Relaxed point defects in Ca2CuGe2 (C2/m)

Each is one defect in a periodic cell, named by the atoms that it adds and removes. Nearby atoms may have rearranged, and its site needn't be the most stable one. Unless it was free, the lattice is the bulk crystal's, which may come from another functional.

One Cu vacancy (Ca20Cu9Ge20), relaxed in r2SCAN:
49
Lattice="5.0506 0 -9.2336 15.6013 0 -9.2466 4.8258 -10.888 -18.4608" pbc="T T T"
Ge 21.146 -8.715 -28.786
Ca 16.631 -8.696 -26.678
Ca 21.883 -6.535 -26.712
Ge 19.736 -8.715 -26.625
Ca 18.912 -6.51 -24.653
Ca 13.664 -8.702 -24.632
Cu 21.033 -4.375 -24.45
Cu 10.506 -8.716 -24.435
Cu 15.757 -6.513 -24.444
Ge 16.728 -8.697 -23.636
Ge 8.502 -8.628 -22.527
Ge 13.786 -6.554 -22.515
Ge 19.061 -4.334 -22.522
Cu 14.75 -8.728 -21.728
Ca 11.489 -8.815 -21.561
Ca 16.882 -6.527 -21.542
Ge 10.806 -6.536 -19.551
Ge 16.081 -4.352 -19.557
Ca 8.665 -8.717 -19.458
Ca 13.915 -6.561 -19.475
Ca 11.557 -4.353 -17.472
Ca 16.855 -2.192 -17.451
Ge 9.392 -6.533 -17.41
Ge 14.667 -4.355 -17.416
Ca 8.586 -4.378 -15.412
Ca 13.889 -2.186 -15.405
Cu 10.73 -2.172 -15.208
Cu 16.041 0 -15.184
Ge 6.392 -6.546 -14.396
Ge 11.667 -4.342 -14.402
Ge 16.953 -2.191 -14.409
Ge 8.726 -2.26 -13.3
Ge 14.001 0 -13.278
Cu 4.409 -6.501 -12.476
Cu 9.685 -4.387 -12.482
Cu 14.975 -2.16 -12.501
Ca 6.556 -4.361 -12.302
Ca 11.714 -2.073 -12.334
Ca 17.157 0 -12.305
Ge 5.769 -2.173 -10.312
Ca 3.589 -4.327 -10.235
Ca 8.89 -2.171 -10.231
Ge 11.091 0 -10.162
Ca 14.141 0 -10.222
Ca 6.52 0 -8.281
Ge 4.36 -2.173 -8.151
Ge 9.649 0 -8.117
Ca 3.631 0 -6.064
Ge 6.765 0 -5.338
